Relaxed structures: amorphous In20Ge13Se67

A learned potential made each cell by melting and quenching, and DFT then relaxed it at 0 K.

A cell of the glass, with its volume free (13 Ge, 20 In and 67 Se atoms), relaxed in r2SCAN+rVV10:
100
Lattice="14.3678 0 0 0 14.3678 0 0 0 14.3678" pbc="T T T"
Se 5.159 0.445 0.03
Se 9.061 0.073 0.059
Ge 14.193 8.885 0.079
Ge 9.849 12.206 0.123
In 6.58 10.928 0.375
Se 8.594 7.093 0.468
Se 5.024 5.114 0.641
In 2.731 1.471 0.655
In 0.199 5.156 0.747
Ge 6.345 7.073 1.144
In 2.938 8.532 1.096
In 2.241 12.083 1.56
Se 1.756 3.476 2.22
Se 7.543 3.583 2.18
Se 13.451 0.827 2.297
Se 12.929 6.477 2.315
Se 9.975 11.235 2.275
Se 13.938 8.59 2.445
Se 9.77 2.98 2.615
Ge 3.621 4.969 2.589
Se 7.724 10.804 2.746
Se 3.628 10.371 2.984
Se 2.902 14.265 2.983
Se 2.553 6.944 3.162
Se 6.751 13.975 3.234
Se 0.086 11.715 3.288
Se 6.217 7.692 3.374
Ge 0.638 13.998 3.629
Se 9.712 6.229 3.793
In 6.193 2.009 4.008
Se 12.849 3.782 4.374
In 7.222 5.38 4.374
Ge 12.807 1.407 4.513
Se 4.625 4.115 4.569
Ge 9.778 2.647 4.991
In 1.844 10.239 4.988
Se 10.783 0.51 5.359
Se 9.885 9.875 5.37
Se 5.737 10.976 5.537
Ge 6.381 13.26 5.458
Ge 9.512 7.548 5.677
Se 0.213 0.446 5.794
Se 1.304 5.537 5.866
Se 7.691 3.005 5.984
Se 4.642 0.419 6.063
Se 11.313 4.09 6.108
Se 14.346 8.924 6.331
Se 3.808 8.602 6.555
Se 7.407 7.035 6.708
Se 2.136 12.089 6.931
Se 8.275 13.329 6.906
Se 1.532 3.58 7.01
In 7.896 10.664 6.962
Se 12.216 12.001 7.173
Se 11.241 7.123 7.29
In 1.724 7.427 7.791
In 11.078 9.696 8.005
Ge 3.519 10.439 8.038
In 0.137 10.772 8.405
In 5.264 0.834 8.526
Se 11.676 1.118 8.75
Se 5.471 11.624 8.743
In 9.097 6.785 8.933
Se 9.382 4.135 9.005
Se 12.93 4.79 9.109
Ge 0.825 4.143 9.248
Se 8.68 9.546 9.183
Ge 12.096 13.209 9.197
Se 4.769 3.277 9.319
Se 7.625 0.246 9.368
Se 12.88 9.131 9.848
Se 2.193 9.61 9.779
Se 1.196 1.887 9.895
Se 2.063 6.005 9.956
In 7.164 3.783 10.288
Se 14.089 12.728 10.407
Se 3.528 14.053 10.412
Se 10.284 12.369 10.533
Se 12.061 1.667 11.035
Se 4.91 12.165 10.964
In 11.281 4.46 11.135
Se 10.304 7.093 11.351
Se 7.317 1.457 11.535
Se 6.559 5.963 11.617
In 4.639 1.721 11.737
In 12.381 10.923 11.736
In 0.734 2.189 12.418
In 10.588 14.337 12.353
Ge 8.64 5.997 12.71
Se 8.523 10.891 13.032
Se 3.103 3.343 13.053
Se 9.642 3.92 13.13
Se 13.232 3.7 13.402
Se 12.11 8.889 13.495
Se 1.325 7.098 13.713
Se 0.982 0.003 13.847
Se 12.138 12.632 13.842
Se 1.53 10.513 13.899
Se 5.215 8.681 14.071
Se 4.502 12.561 14.138

A cell of the glass, with its volume free (13 Ge, 20 In and 67 Se atoms), relaxed in r2SCAN+rVV10:
100
Lattice="14.2558 0 0 0 14.2558 0 0 0 14.2558" pbc="T T T"
Se 9.48 9.598 0.181
Se 6.297 3.392 0.626
In 0.478 3.051 0.656
Se 12.447 4.393 1.142
In 7.481 0.986 1.207
Se 5.374 7.154 1.248
Se 5.975 10.876 1.277
Se 13.486 11.464 1.635
Se 9.186 13.182 1.594
Se 1.521 8.328 1.677
Se 9.071 5.899 1.923
Se 4.938 0.325 2.011
In 11.243 10.178 2.021
Ge 7.61 4.041 2.426
Se 1.113 6.269 2.727
Ge 7.156 6.99 2.788
Ge 5.015 12.358 2.817
In 3.78 6.029 3.025
Se 12.225 1.401 3.145
In 7.929 11.302 3.087
Se 8.718 2.194 3.219
Se 1.26 2.745 3.185
Se 1.863 14.211 3.219
Se 3.593 3.33 3.281
Se 12.127 8.044 3.365
Se 2.658 11.871 3.377
In 13.639 13.491 3.381
In 14.226 9.695 3.72
Se 3.857 8.527 4.074
Se 6.419 5.208 4.235
Se 10.318 11.242 4.249
Se 7.644 8.768 4.254
Se 12.826 4.69 4.601
Se 6.237 12.348 4.787
In 10.224 8.72 5.237
Ge 12.25 2.467 5.28
Se 1.967 8.833 5.446
Se 13.269 11.717 5.388
In 3.573 2.918 5.963
In 2.699 11.41 6.033
Se 9.891 6.092 6.158
Se 3.133 0.403 6.338
Se 10.153 2.372 6.328
Se 1.67 4.748 6.411
Ge 12.233 5.848 6.604
Se 13.861 1.415 6.725
Se 6.951 0.694 6.885
Se 13.442 7.872 6.983
Se 0.467 12.058 7.198
Se 5.263 4.236 7.461
Ge 4.941 14.069 7.745
Ge 0.317 3.427 7.849
Se 9.781 9.51 7.758
Se 4.528 11.661 7.916
Se 11.224 12.688 7.905
In 11.041 0.96 8.321
Se 12.553 4.518 8.522
In 9.099 6.964 8.551
Se 3.234 7.584 8.655
In 6.894 2.531 8.761
Se 6.599 7.423 8.762
In 3.156 4.998 8.896
In 12.049 8.807 8.978
Se 9.012 4.131 9.316
Se 1.653 3.023 9.727
Se 8.772 0.572 9.911
Se 4.753 0.294 10.009
Se 1.329 10.385 10.213
In 10.407 12.198 10.25
In 3.009 12.501 10.166
Se 12.285 1.877 10.444
Se 0.716 13.804 10.441
Se 10.844 6.978 10.544
Ge 2.126 8.25 10.599
Se 0.256 6.77 10.733
Ge 6.273 6.919 11.002
Se 12.328 10.397 11.042
Se 8.261 10.8 11.135
Se 6.034 3.16 11.336
Se 4.636 5.136 11.496
Ge 10.344 1.236 11.56
Ge 8.285 4.151 11.569
Se 5.363 8.91 11.936
In 10.193 9.132 11.939
Se 7.963 6.274 12.554
Se 3.389 7.852 12.629
Se 10.926 13.396 12.592
Ge 1.14 0.066 12.702
Se 3.714 11.799 12.755
Se 7.093 0.108 12.911
Se 2.933 1.602 12.98
Se 9.598 2.905 13.109
Ge 0.118 6.278 13.054
Se 12.222 5.24 13.257
In 8.588 12.181 13.486
Se 1.876 4.865 13.655
In 4.65 14.066 13.679
Se 1.635 12.207 13.794
Se 13.587 0.945 13.927
Se 14.171 8.421 14.16

A cell of the glass, with its volume free (13 Ge, 20 In and 67 Se atoms), relaxed in r2SCAN+rVV10:
100
Lattice="14.0768 0 0 0 14.0768 0 0 0 14.0768" pbc="T T T"
Se 11.869 11.222 0.355
Se 3.704 12.947 0.518
Se 9.638 6.04 0.706
Se 8 9.795 0.706
Se 12.322 0.423 0.829
Ge 10.01 8.452 0.903
Se 3.793 9.491 0.978
Se 1.775 2.637 1.307
Ge 5.007 7.459 1.391
Se 1.631 13.094 1.419
Se 7.248 13.718 1.617
Se 0.238 7.471 1.89
Se 3.653 5.65 2.057
In 13.539 2.125 2.479
Ge 5.123 13.286 2.519
Ge 11.937 10.775 2.717
Se 6.797 3.526 2.936
Se 12.58 4.507 2.866
In 8.094 5.745 2.967
Se 6.678 7.938 2.974
In 8.051 11.581 2.989
Se 10.921 8.635 3.089
Se 0.11 10.836 3.342
Se 5.309 11.122 3.513
Se 10.586 12.587 3.507
Ge 1.616 6.662 3.696
Se 4.164 0.866 3.805
In 1.864 13.717 4.078
Se 10.171 1.963 4.171
In 4.749 4.628 4.369
Se 1.903 4.406 4.542
Ge 11.119 4.033 4.598
Se 2.929 8.481 4.633
Se 13.779 0.815 4.685
Se 9.775 5.94 4.899
In 7.805 2.507 5.232
Se 13.652 7.196 5.178
Se 8.383 10.055 5.16
Se 7.661 13.836 5.424
In 0.574 9.636 5.729
Se 5.801 6.458 5.949
Se 2.476 11.767 5.88
Se 5.242 2.729 6.23
In 6.109 10.908 6.182
In 9.781 12.179 6.188
In 0.394 5.078 6.628
Se 12.109 10.446 6.709
Se 12.102 3.938 6.901
In 3.621 7.621 7.064
Se 6.038 13.336 7.083
Se 2.678 1.34 7.179
Se 8.577 3.433 7.604
Se 8.916 7.647 7.583
Se 11.273 13.981 7.633
In 6.222 4.57 7.794
Ge 2.416 13.13 7.829
Se 0.662 2.234 8.042
Se 2.496 5.463 8.198
Se 5.194 9.441 8.216
In 10.255 5.433 8.282
Se 1.38 8.988 8.307
Ge 12.569 12.104 8.314
Se 8.6 11.392 8.564
Se 12.145 7.399 8.947
In 10.331 9.436 9.141
Se 0.539 12.801 9.253
In 7.025 7.868 9.352
Se 3.931 12.52 9.517
Se 4.652 2.123 9.862
Se 7.916 1.07 10.009
Se 5.707 5.757 10.003
In 9.923 13.218 9.991
In 2.077 2.499 10.249
In 1.503 6.803 10.247
In 2.299 10.572 10.214
Se 11.908 11.272 10.439
Se 9.766 4.836 10.806
Se 11.604 1.344 10.936
Se 13.11 6.821 10.99
Ge 9.488 2.552 11.125
Se 3.525 8.241 11.271
Se 8.748 8.7 11.319
Se 5.347 3.104 11.88
Se 2.215 4.552 11.922
Se 5.955 11.432 11.988
Se 1.018 0.979 12.084
In 7.008 13.844 12.2
Se 1.08 10.69 12.545
Ge 8.106 10.694 12.515
Se 9.387 12.7 12.649
Ge 11.614 1.935 13.321
Ge 0.869 3.01 13.253
Se 12.766 3.998 13.304
Se 5.999 7.066 13.29
Ge 2.345 8.854 13.28
Se 5.484 1.417 13.516
Se 9.251 2.341 13.508
Se 11.779 9.054 13.522
Se 7.463 5.374 13.69
Se 1.165 6.853 13.941

A cell of the glass, with its volume free (13 Ge, 20 In and 67 Se atoms), relaxed in r2SCAN+rVV10:
100
Lattice="14.2568 0 0 0 14.2568 0 0 0 14.2568" pbc="T T T"
Se 3.985 13.485 0.113
Ge 8.584 7.372 0.338
Se 12.194 9.587 0.575
Ge 8.513 13.016 0.568
Se 4.527 5.748 0.723
Ge 0.24 13.629 0.71
Se 8.041 1.055 0.793
Se 1.302 7.717 0.852
Se 1.317 11.533 1.025
Se 4.678 9.62 1.198
Se 8.636 5.087 1.492
Se 12.295 13.231 1.463
Se 12.535 6.467 1.695
In 2.888 4.049 1.779
Ge 3.524 7.616 1.751
Ge 13.848 4.451 1.947
Se 8.754 9.018 2.003
Ge 3.312 0.291 2.193
Se 4.67 2.217 2.314
Se 1.046 0.9 2.377
Se 11.968 2.977 2.376
Ge 10.824 5.049 2.591
In 13.55 10.706 2.705
Se 9.369 12.316 2.651
Ge 6.431 9.214 2.76
Se 6.112 12.879 3.584
Se 1.152 4.591 3.659
Se 6.032 7.17 3.891
Se 8.274 2.253 4.027
Se 0.753 8.857 4.047
Se 3.729 13.055 3.969
Se 3.688 7.509 4.131
Se 11.542 10.095 4.382
Se 6.455 10.79 4.541
In 9.366 14.215 4.471
In 12.691 7.733 4.642
Se 14.247 12.639 4.769
Se 10.764 5.663 4.879
Se 11.84 0.79 5.319
Se 6.421 4.825 5.958
Ge 7.372 2.7 6.15
In 11.461 3.24 6.074
In 13.727 10.482 6.184
Se 8.893 8.544 6.315
Se 2.071 1.976 6.535
Se 9.17 12.511 6.452
In 1.184 13.805 6.775
Se 6.04 1.016 7.05
Se 13.31 8.001 7.231
In 8.279 6.129 7.383
Se 9.231 3.401 7.568
Se 2.064 11.42 7.555
In 11.391 13.654 7.616
Se 13.208 4.206 7.692
Se 2.169 5.989 7.721
Se 3.091 8.132 8.016
In 10.927 8.801 8.102
Se 5.528 10.941 8.085
Ge 0.441 2.452 8.172
Se 12.333 11.292 8.317
In 7.766 13.774 8.292
In 7.438 9.318 8.426
Se 13.809 0.322 8.785
Se 10.543 6.211 8.938
Se 5.008 3.607 9
Se 6.593 6.961 9.314
Ge 3.01 4.742 9.578
Se 9.911 0.199 9.707
Se 1.199 11.48 9.732
Se 6.301 12.356 9.847
Se 3.218 0.271 9.852
In 9.832 2.794 10.125
Se 9.398 9.657 10.164
Se 1.238 3.359 10.297
In 2.041 8.33 10.35
Ge 4.833 1.849 10.569
In 8.818 6.975 10.779
Se 12.161 3.528 10.988
Se 3.107 11.804 11.181
Se 6.783 0.821 11.368
Se 3.493 6.195 11.437
Se 8.066 4.254 11.494
Se 14.026 7.589 11.521
Se 13.126 11.521 11.899
In 2.524 0.38 12.357
Se 2.891 9.755 12.432
Se 3.939 2.736 12.676
Se 7.677 10.061 12.684
Se 0.061 0.451 12.898
Se 9.872 12.573 12.913
In 1.379 6.109 13.012
Se 10.414 7.084 13.057
Se 6.762 7.917 13.104
Se 11.756 2.802 13.228
In 0.252 9.76 13.271
In 9.845 4.453 13.356
In 5.78 1.17 13.82
Ge 11.849 11.729 13.833
Se 6.613 11.689 14.126
Se 0.826 3.8 14.218

A cell of the glass, with its volume free (13 Ge, 20 In and 67 Se atoms), relaxed in r2SCAN+rVV10:
100
Lattice="14.2646 0 0 0 14.2646 0 0 0 14.2646" pbc="T T T"
Se 11.352 13.927 0.109
In 5.178 8.78 0.302
Se 11.263 10.394 0.511
Se 7.794 0.935 0.619
Se 9.586 6.994 1.028
Se 1.109 13.698 1.347
Se 13.733 2.838 1.676
Se 4.413 6.425 1.719
Ge 9.603 14.151 1.707
Se 3.472 10.49 1.814
Se 4.588 2.476 1.957
In 12.966 0.31 2.098
Se 12.983 8.201 2.092
Se 1.579 9.198 2.205
In 10.266 3.636 2.282
In 13.722 5.594 2.306
Ge 6.211 0.874 2.376
Se 7.024 8.983 2.391
Se 5.044 13.043 2.476
Se 8.818 12.114 2.576
Se 7.739 4.387 2.703
Ge 10.91 7.433 2.894
Ge 2.709 7.312 3.113
Se 10.667 1.227 3.428
Se 1.306 0.987 3.571
In 6.391 6.625 3.621
Se 13.086 12.336 3.682
In 5.305 10.346 3.844
Se 11.551 5.295 3.904
Se 1.465 5.501 3.888
In 10.71 11.305 4.123
In 3.359 13.884 4.265
Se 7.275 0.969 4.488
Se 10.18 8.807 4.646
Ge 7.131 3.295 4.75
Se 4.943 4.321 4.899
Se 3.759 8.13 5.116
Se 14.262 9.289 5.451
Se 1.216 2.623 5.7
Se 7.429 7.357 5.899
Se 2.672 11.737 5.882
Se 13.134 2.755 6.016
Se 6.592 11.143 5.953
In 13.009 13.121 6.179
Se 4.414 0.849 6.365
Ge 1.748 8.239 6.587
Se 8.362 3.698 6.704
Se 10.995 11.509 6.824
In 12.189 9.059 7.039
Se 4.735 4.83 7.239
In 4.956 12.65 7.158
Ge 7 5.582 7.34
Se 1.134 12.696 7.424
Se 12.62 1.049 7.526
Se 1.223 6.125 7.497
In 2.069 0.977 7.593
Se 11.011 6.855 7.694
Se 8.109 0.07 7.926
Se 2.698 9.229 8.52
Ge 2.304 7.043 9.43
In 9.424 12.688 9.403
Se 7.861 6.05 9.488
Se 13.267 9.189 9.572
Se 9.286 10.104 9.705
Ge 12.015 7.134 9.798
Se 5.888 9.275 9.778
Se 4.892 12.951 9.783
Se 2.534 2.063 9.854
Ge 8.193 1.365 9.951
Se 4.184 5.656 10.105
Se 11.981 13.076 10.094
Se 6.145 2.523 10.222
Se 10.118 2.683 10.202
Se 13.543 5.354 10.28
Ge 6.022 7.073 10.605
Ge 3.155 0.022 10.88
In 11.542 10.611 11.108
Se 0.929 6.643 11.342
In 4.448 10.802 11.39
Se 10.388 7.181 11.515
Se 1.165 13.237 11.499
Se 8.496 13.937 11.658
In 11.03 0.757 11.753
In 7.883 9.606 11.956
Se 13.399 1.975 12.184
Se 6.686 3.598 12.245
Se 2.184 10.293 12.398
Se 6.99 7.216 12.812
Se 3.176 8.158 12.864
Se 4.293 0.048 12.969
Se 2.243 3.348 13.185
Se 13.02 9.766 13.243
Se 9.764 11.211 13.164
Se 6.145 11.062 13.363
In 1.527 0.872 13.471
In 4.667 2.615 13.561
In 11.726 7.389 13.75
Ge 12.648 3.367 13.908
Se 13.663 5.563 13.91
Se 10.314 3.501 13.959

A cell of the glass, with its volume free (13 Ge, 20 In and 67 Se atoms), relaxed in r2SCAN+rVV10:
100
Lattice="14.3701 0 0 0 14.3701 0 0 0 14.3701" pbc="T T T"
Ge 9.721 7.453 0.109
Se 8.592 2.197 0.215
Se 13.856 5.913 0.185
Se 6.579 9.605 0.221
Ge 1.23 12.472 0.252
Se 3.529 12.38 0.754
Se 4.633 1.607 1.262
Se 1.198 2.496 1.308
Se 10.691 5.718 1.304
Se 4.968 8.26 1.331
Se 6.759 5.223 1.419
Se 8.529 9.152 1.524
Ge 6.888 1.214 1.691
Se 7.403 13.305 1.692
In 13.341 3.867 1.777
Se 14.138 13.339 1.884
Se 0.822 9.358 1.971
In 3.365 10.228 2.133
In 8.989 3.946 2.417
Se 3.114 5.672 2.354
Se 11.37 2.493 2.775
In 5.014 3.68 2.828
In 7.223 7.311 2.968
In 13.251 11.202 3.011
Se 11.416 9.404 3.339
Se 7.277 2.316 3.801
In 6.227 12.51 3.866
Se 10.963 13.127 3.913
Se 14.02 5.043 4.114
Se 9.307 6.049 4.306
Ge 2.034 4.841 4.359
Se 4.541 10.382 4.43
Ge 10.185 10.996 4.605
Se 7.881 10.585 4.679
Se 3.275 2.825 4.788
Se 5.626 6.801 4.922
In 12.549 2.927 5.134
Se 4.821 14.185 5.218
Se 14.336 1.138 5.554
Se 14.164 11.42 5.607
Ge 7.597 5.937 5.925
In 12.596 13.681 5.914
Se 2.485 6.09 6.277
In 3.712 12.104 6.274
Se 13.331 7.701 6.75
Se 10.607 3.19 6.771
Se 6.976 3.88 6.847
In 4.407 4.354 6.764
Se 10.538 10.513 6.922
Ge 12.83 10.02 7.054
Se 2.394 9.774 7.239
Se 8.078 7.695 7.496
Se 1.773 13.281 8.027
Se 5.632 11.566 8.101
Se 5.851 7.382 8.192
Se 11.384 13.622 8.192
Se 14.252 4.576 8.446
Se 6.594 0.768 8.581
In 12.158 3.021 8.78
Ge 13.022 6.526 8.797
Ge 1.271 11.025 8.891
Se 3.907 3.5 9.266
Se 2.82 7.093 9.315
In 4.24 9.503 9.292
Se 13.361 10.707 9.26
Se 12.885 0.567 9.485
Se 10.737 6.145 9.468
Ge 5.265 13.42 9.5
Se 9.024 11.543 9.719
Se 3.009 14.24 9.761
Ge 5.913 2.453 10.111
Se 7.674 3.935 10.519
Se 6.48 7.045 10.566
Se 9.779 9.502 10.577
Se 11.21 4.314 10.998
In 4.149 5.592 11.04
Se 13.479 7.553 10.994
Se 2.334 10.737 10.998
Se 8.992 0.503 11.342
Se 5.844 9.189 11.348
In 1.636 8.155 11.386
Ge 8.166 12.71 11.602
In 11.483 0.013 11.786
Se 5.752 12.861 11.767
Se 1.31 3.627 11.892
In 13.505 5.055 12.083
Se 5.114 1.589 12.224
Se 12.494 12.05 12.345
Ge 10.704 10.53 12.523
Se 1.143 13.705 12.605
Se 8.471 6.612 12.681
Se 4.77 3.839 13.043
Se 12.119 2.122 13.212
In 7.476 4.184 13.207
Se 3.116 6.999 13.179
In 0.282 1.629 13.382
Se 8.887 11.648 13.6
Se 11.601 8.778 13.852
Se 0.512 10.18 14.154
In 1.917 4.825 14.346
